Relaxed structures: P6/mmm ZrB2(0001) on P-3m1 SrZn2P2(0001)

7 cells of ZrB2(0001) on 4 of SrZn2P2(0001), with [1-540] along [11-20]; the film is strained by −2.8% and −2.8% in the plane and +2.0% along its normal. The learned potential PET-MAD placed the film on the substrate, for up to three pairs of terminations. DFT then relaxed up to 6 Å on each side of the interface, with the rest of the substrate held and the rest of the film rigid, and the same atoms of each slab alone.

The interface (56 B, 32 P, 16 Sr, 32 Zn and 28 Zr atoms), relaxed in r2SCAN+rVV10:
164
Lattice="8.1361 0 0 -4.0681 7.0461 0 0 0 56" pbc="T T F"
Zn 2.032 1.176 7.591
Zn 6.1 1.176 7.591
Zn -0.002 4.699 7.591
Zn 4.066 4.699 7.591
P -0.003 2.349 7.938
P 4.065 2.349 7.938
P -2.037 5.872 7.938
P 2.031 5.872 7.938
Sr 4.066 0.001 10.004
Sr 8.134 0.001 10.004
Sr 2.032 3.524 10.004
Sr 6.1 3.524 10.004
P 2.033 1.174 11.94
P 6.101 1.174 11.94
P -0.001 4.697 11.94
P 4.067 4.697 11.94
Zn 0 2.349 12.603
Zn 4.068 2.349 12.603
Zn -2.034 5.872 12.603
Zn 2.034 5.872 12.603
Zn 2.034 1.174 14.446
Zn 6.102 1.174 14.446
Zn 0 4.697 14.446
Zn 4.068 4.697 14.446
P 0 2.349 15.113
P 4.068 2.349 15.113
P -2.034 5.872 15.113
P 2.034 5.872 15.113
Sr 0 0 17.064
Sr 4.068 0 17.064
Sr -2.034 3.523 17.064
Sr 2.034 3.523 17.064
P 2.034 1.174 19.015
P 6.102 1.174 19.015
P 0 4.697 19.015
P 4.068 4.697 19.015
Zn 0 2.349 19.682
Zn 4.068 2.349 19.682
Zn -2.034 5.872 19.682
Zn 2.034 5.872 19.682
Zn 2.034 1.174 21.525
Zn 6.102 1.174 21.525
Zn 0 4.697 21.525
Zn 4.068 4.697 21.525
P 0 2.349 22.192
P 4.068 2.349 22.192
P -2.034 5.872 22.192
P 2.034 5.872 22.192
Sr 0 0 24.143
Sr 4.068 0 24.143
Sr -2.034 3.523 24.143
Sr 2.034 3.523 24.143
P 2.034 1.174 26.094
P 6.102 1.174 26.094
P 0 4.697 26.094
P 4.068 4.697 26.094
Zn 0 2.349 26.761
Zn 4.068 2.349 26.761
Zn -2.034 5.872 26.761
Zn 2.034 5.872 26.761
Zn 2.034 1.174 28.604
Zn 6.102 1.174 28.604
Zn 0 4.697 28.604
Zn 4.068 4.697 28.604
P 0.002 2.349 29.217
P 4.071 2.33 29.284
P -2.015 5.879 29.287
P 2.021 5.882 29.288
Sr 0.005 0.086 31.147
Sr -1.97 3.484 31.153
Sr 1.964 3.488 31.153
Sr 4.065 0.004 31.393
P 4.068 4.711 32.61
P 2.077 1.247 33.522
P 6.093 1.057 33.619
Zn -0.031 2.345 33.64
P -0.087 4.713 33.589
Zn 4.254 2.729 33.724
Zn 2.242 5.533 33.725
Zn -2.452 5.878 33.732
Zr 0.602 0.655 35.914
Zr 6.385 2.678 35.93
Zr 1.179 3.701 35.92
Zr 4.077 4.69 35.879
Zr 3.463 1.652 36.015
Zr -1.135 5.674 36.036
Zr 1.747 6.744 36.047
B 2.315 0.323 37.729
B 6.985 1.016 37.719
B 5.237 1.354 37.733
B 1.738 2.003 37.714
B 0.007 2.343 37.707
B 4.653 3.024 37.711
B 2.912 3.351 37.705
B -0.564 4.01 37.715
B -2.323 4.355 37.709
B 2.34 5.022 37.713
B 0.6 5.352 37.73
B -2.91 6.029 37.716
B 3.497 6.369 37.702
B 0.005 7.039 37.746
Zr 0.585 0.668 39.524
Zr 3.492 1.675 39.522
Zr 6.401 2.681 39.521
Zr 1.169 3.683 39.523
Zr 4.075 4.69 39.523
Zr -1.16 5.698 39.52
Zr 1.753 6.7 39.521
B 2.33 0.33 41.316
B 6.979 1.001 41.316
B 5.236 1.336 41.316
B 1.749 2.007 41.316
B 0.006 2.343 41.316
B 4.655 3.014 41.316
B 2.911 3.35 41.316
B -0.576 4.021 41.316
B -2.319 4.356 41.316
B 2.33 5.027 41.316
B 0.587 5.363 41.316
B -2.9 6.034 41.316
B 3.493 6.369 41.316
B 0.006 7.04 41.316
Zr 0.587 0.665 43.125
Zr 3.493 1.672 43.125
Zr 6.398 2.678 43.125
Zr 1.168 3.685 43.125
Zr 4.074 4.692 43.125
Zr -1.157 5.698 43.125
Zr 1.749 6.705 43.125
B 2.331 0.328 44.924
B 6.979 1 44.924
B 5.237 1.335 44.924
B 1.749 2.006 44.924
B 0.006 2.342 44.924
B 4.655 3.013 44.924
B 2.912 3.348 44.924
B -0.576 4.02 44.924
B -2.318 4.355 44.924
B 2.33 5.026 44.924
B 0.588 5.361 44.924
B -2.9 6.033 44.924
B 3.493 6.368 44.924
B 0.006 7.039 44.924
Zr 0.586 0.664 46.736
Zr 3.492 1.671 46.736
Zr 6.398 2.677 46.736
Zr 1.167 3.684 46.736
Zr 4.073 4.69 46.736
Zr -1.157 5.697 46.736
Zr 1.749 6.703 46.736
B 2.328 0.327 48.436
B 6.976 0.996 48.437
B 5.234 1.333 48.436
B 1.746 2.002 48.437
B 0.004 2.34 48.436
B 4.652 3.009 48.437
B 2.909 3.346 48.436
B -0.579 4.015 48.437
B -2.321 4.353 48.436
B 2.327 5.022 48.437
B 0.585 5.36 48.436
B -2.903 6.029 48.437
B 3.491 6.366 48.436
B 0.003 7.035 48.437

The strained slab of P6/mmm ZrB2(0001) alone (56 B and 28 Zr atoms), relaxed in r2SCAN+rVV10:
84
Lattice="8.1361 0 0 -4.0681 7.0461 0 0 0 25.6" pbc="T T F"
Zr 0.588 0.673 6.583
Zr 3.494 1.68 6.583
Zr 6.399 2.686 6.583
Zr 1.169 3.693 6.583
Zr 4.075 4.699 6.583
Zr -1.156 5.706 6.583
Zr 1.75 6.713 6.583
B 4.078 0 8.31
B 2.328 0.339 8.31
B 6.983 1.007 8.31
B 5.234 1.346 8.31
B 1.753 2.014 8.31
B 0.004 2.353 8.31
B 4.659 3.02 8.31
B 2.91 3.359 8.31
B -0.572 4.027 8.31
B -2.321 4.366 8.31
B 2.334 5.033 8.31
B 0.585 5.372 8.31
B -2.896 6.04 8.31
B 3.491 6.379 8.31
Zr 0.588 0.673 10.115
Zr 3.494 1.68 10.115
Zr 6.4 2.687 10.115
Zr 1.169 3.693 10.115
Zr 4.075 4.7 10.115
Zr -1.155 5.706 10.115
Zr 1.75 6.713 10.115
B 4.075 0.003 11.911
B 2.332 0.338 11.911
B 6.981 1.009 11.911
B 5.237 1.345 11.911
B 1.75 2.016 11.911
B 0.007 2.351 11.911
B 4.656 3.022 11.911
B 2.913 3.358 11.911
B -0.574 4.029 11.911
B -2.318 4.364 11.911
B 2.332 5.035 11.911
B 0.588 5.371 11.911
B -2.899 6.042 11.911
B 3.494 6.378 11.911
Zr 0.588 0.674 13.721
Zr 3.494 1.68 13.721
Zr 6.4 2.687 13.721
Zr 1.169 3.693 13.721
Zr 4.075 4.7 13.721
Zr -1.155 5.707 13.721
Zr 1.75 6.713 13.721
B 4.075 0.002 15.519
B 2.332 0.337 15.52
B 6.981 1.008 15.519
B 5.238 1.343 15.52
B 1.75 2.015 15.519
B 0.008 2.35 15.52
B 4.656 3.021 15.519
B 2.913 3.357 15.52
B -0.574 4.028 15.519
B -2.317 4.363 15.52
B 2.332 5.035 15.519
B 0.589 5.37 15.52
B -2.899 6.041 15.519
B 3.495 6.376 15.52
Zr 0.588 0.672 17.332
Zr 3.493 1.679 17.332
Zr 6.399 2.685 17.332
Zr 1.169 3.692 17.332
Zr 4.074 4.699 17.332
Zr -1.156 5.705 17.332
Zr 1.75 6.712 17.332
B 2.33 0.335 19.031
B 6.978 1.004 19.032
B 5.235 1.342 19.031
B 1.747 2.01 19.032
B 0.005 2.348 19.031
B 4.653 3.017 19.032
B 2.911 3.355 19.031
B -0.577 4.024 19.032
B -2.32 4.361 19.031
B 2.329 5.03 19.032
B 0.586 5.368 19.031
B -2.902 6.037 19.032
B 3.492 6.375 19.031
B 0.004 7.043 19.032

The interface (56 B, 32 P, 16 Sr, 32 Zn and 28 Zr atoms), relaxed in r2SCAN+rVV10:
164
Lattice="8.1361 0 0 -4.0681 7.0461 0 0 0 53.76" pbc="T T F"
Zn 2.032 1.176 6.613
Zn 6.1 1.176 6.613
Zn -0.002 4.699 6.613
Zn 4.066 4.699 6.613
P -0.003 2.349 6.96
P 4.065 2.349 6.96
P -2.037 5.872 6.96
P 2.031 5.872 6.96
Sr 4.066 0.001 9.027
Sr 8.134 0.001 9.027
Sr 2.032 3.524 9.027
Sr 6.1 3.524 9.027
P 2.033 1.174 10.962
P 6.101 1.174 10.962
P -0.001 4.697 10.962
P 4.067 4.697 10.962
Zn 0 2.349 11.625
Zn 4.068 2.349 11.625
Zn -2.034 5.872 11.625
Zn 2.034 5.872 11.625
Zn 2.034 1.174 13.468
Zn 6.102 1.174 13.468
Zn 0 4.697 13.468
Zn 4.068 4.697 13.468
P 0 2.349 14.135
P 4.068 2.349 14.135
P -2.034 5.872 14.135
P 2.034 5.872 14.135
Sr 0 0 16.086
Sr 4.068 0 16.086
Sr -2.034 3.523 16.086
Sr 2.034 3.523 16.086
P 2.034 1.174 18.038
P 6.102 1.174 18.038
P 0 4.697 18.038
P 4.068 4.697 18.038
Zn 0 2.349 18.704
Zn 4.068 2.349 18.704
Zn -2.034 5.872 18.704
Zn 2.034 5.872 18.704
Zn 2.034 1.174 20.547
Zn 6.102 1.174 20.547
Zn 0 4.697 20.547
Zn 4.068 4.697 20.547
P 0 2.349 21.214
P 4.068 2.349 21.214
P -2.034 5.872 21.214
P 2.034 5.872 21.214
Sr 0 0 23.166
Sr 4.068 0 23.166
Sr -2.034 3.523 23.166
Sr 2.034 3.523 23.166
P 2.034 1.174 25.117
P 6.102 1.174 25.117
P 0 4.697 25.117
P 4.068 4.697 25.117
Zn 0 2.349 25.784
Zn 4.068 2.349 25.784
Zn -2.034 5.872 25.784
Zn 2.034 5.872 25.784
Zn 2.034 1.174 27.627
Zn 6.102 1.174 27.627
Zn 0 4.697 27.627
Zn 4.068 4.697 27.627
P 2.039 5.871 28.244
P -0.011 2.36 28.309
P 4.091 2.356 28.307
P -2.033 5.851 28.307
Sr 2.058 3.6 30.178
Sr 0.056 6.994 30.17
Sr 3.997 7.033 30.183
Sr -2.034 3.53 30.42
P 2.048 1.178 31.566
P 6.105 1.228 32.543
P 4.118 4.694 32.525
P -0.032 4.667 32.551
Zn 3.831 2.148 32.736
Zn 0.325 2.24 32.736
Zn 2.042 5.876 32.655
Zn -2.084 6.195 32.733
B 0.88 4.539 34.546
B 3.77 5.541 34.541
B 5.526 0.493 34.553
B 6.694 1.862 34.564
B 4.371 3.837 34.55
B -0.893 4.864 34.559
B 3.76 0.85 34.688
B 0.326 1.508 34.731
B 3.182 2.489 34.728
B 1.452 2.825 34.679
B -2.034 3.524 34.721
B -1.462 6.573 34.724
B -3.171 6.889 34.684
B 2.038 5.873 34.768
Zr 7.262 0.173 36.392
Zr 2.04 1.172 36.441
Zr 4.953 2.179 36.419
Zr -0.295 3.198 36.415
Zr 2.628 4.193 36.378
Zr -2.62 5.192 36.408
Zr 0.288 6.196 36.388
B 5.527 0.497 38.199
B 3.781 0.836 38.21
B 0.295 1.511 38.214
B 6.688 1.848 38.201
B 3.201 2.516 38.215
B 1.455 2.854 38.209
B -2.03 3.521 38.22
B 4.361 3.855 38.2
B 0.879 4.533 38.199
B -0.872 4.865 38.205
B 3.774 5.535 38.2
B 2.036 5.872 38.214
B -1.45 6.539 38.212
B -3.197 6.877 38.212
Zr 7.267 0.167 40.003
Zr 2.037 1.173 40.003
Zr 4.942 2.18 40.003
Zr -0.288 3.187 40.003
Zr 2.618 4.193 40.003
Zr -2.613 5.2 40.003
Zr 0.293 6.206 40.003
B 5.524 0.502 41.813
B 3.78 0.838 41.813
B 0.293 1.509 41.813
B 6.686 1.845 41.813
B 3.199 2.516 41.813
B 1.455 2.851 41.813
B -2.031 3.522 41.813
B 4.361 3.858 41.813
B 0.874 4.529 41.813
B -0.869 4.864 41.813
B 3.78 5.535 41.813
B 2.037 5.871 41.813
B -1.45 6.542 41.813
B -3.194 6.877 41.813
Zr 7.265 0.166 43.606
Zr 2.035 1.172 43.606
Zr 4.941 2.179 43.606
Zr -0.29 3.186 43.606
Zr 2.616 4.192 43.606
Zr -2.614 5.199 43.606
Zr 0.292 6.205 43.606
B 5.522 0.5 45.423
B 3.778 0.835 45.424
B 0.291 1.507 45.423
B 6.684 1.842 45.424
B 3.197 2.514 45.423
B 1.453 2.848 45.424
B -2.033 3.52 45.423
B 4.359 3.855 45.424
B 0.873 4.527 45.423
B -0.871 4.861 45.424
B 3.778 5.533 45.423
B 2.034 5.868 45.424
B -1.452 6.54 45.423
B -3.196 6.874 45.424
Zr 7.264 0.167 47.156
Zr 2.034 1.173 47.156
Zr 4.94 2.18 47.156
Zr -0.291 3.187 47.156
Zr 2.615 4.193 47.156
Zr -2.615 5.2 47.156
Zr 0.29 6.206 47.156

The strained slab of P6/mmm ZrB2(0001) alone (56 B and 28 Zr atoms), relaxed in r2SCAN+rVV10:
84
Lattice="8.1361 0 0 -4.0681 7.0461 0 0 0 25.6" pbc="T T F"
B 5.541 0.513 6.571
B 3.781 0.84 6.571
B 0.311 1.52 6.571
B 6.687 1.847 6.571
B 3.216 2.526 6.571
B 1.456 2.853 6.571
B -2.014 3.533 6.571
B 4.362 3.86 6.571
B 0.891 4.539 6.571
B -0.868 4.866 6.571
B 3.797 5.546 6.571
B 2.037 5.873 6.571
B -1.433 6.553 6.571
B -3.193 6.879 6.571
Zr 7.276 0.173 8.262
Zr 2.046 1.18 8.262
Zr 4.952 2.187 8.261
Zr -0.279 3.193 8.262
Zr 2.627 4.2 8.262
Zr -2.603 5.206 8.262
Zr 0.302 6.213 8.262
B 5.534 0.509 10.082
B 3.787 0.845 10.083
B 0.304 1.516 10.083
B 6.693 1.852 10.082
B 3.21 2.522 10.083
B 1.463 2.858 10.083
B -2.021 3.529 10.083
B 4.369 3.865 10.082
B 0.885 4.535 10.083
B -0.862 4.871 10.083
B 3.791 5.542 10.083
B 2.044 5.878 10.083
B -1.439 6.548 10.083
B -3.186 6.884 10.083
Zr 7.276 0.174 11.882
Zr 2.046 1.181 11.882
Zr 4.952 2.187 11.882
Zr -0.279 3.194 11.882
Zr 2.627 4.2 11.882
Zr -2.603 5.207 11.882
Zr 0.302 6.213 11.882
B 5.533 0.509 13.691
B 3.789 0.845 13.691
B 0.302 1.516 13.691
B 6.695 1.852 13.691
B 3.208 2.523 13.691
B 1.465 2.858 13.691
B -2.022 3.529 13.691
B 4.37 3.865 13.691
B 0.883 4.536 13.691
B -0.86 4.871 13.691
B 3.789 5.542 13.691
B 2.046 5.878 13.691
B -1.441 6.549 13.691
B -3.185 6.885 13.691
Zr 7.275 0.173 15.485
Zr 2.044 1.18 15.485
Zr 4.95 2.186 15.485
Zr -0.28 3.193 15.485
Zr 2.625 4.199 15.485
Zr -2.605 5.206 15.485
Zr 0.301 6.212 15.485
B 5.531 0.508 17.302
B 3.787 0.842 17.303
B 0.301 1.514 17.302
B 6.693 1.849 17.303
B 3.206 2.521 17.302
B 1.462 2.855 17.303
B -2.024 3.527 17.302
B 4.368 3.862 17.303
B 0.882 4.534 17.302
B -0.862 4.868 17.303
B 3.788 5.54 17.302
B 2.043 5.875 17.303
B -1.443 6.547 17.302
B -3.187 6.881 17.303
Zr 7.274 0.174 19.035
Zr 2.043 1.18 19.035
Zr 4.949 2.187 19.035
Zr -0.281 3.194 19.035
Zr 2.624 4.2 19.035
Zr -2.606 5.207 19.035
Zr 0.3 6.213 19.035
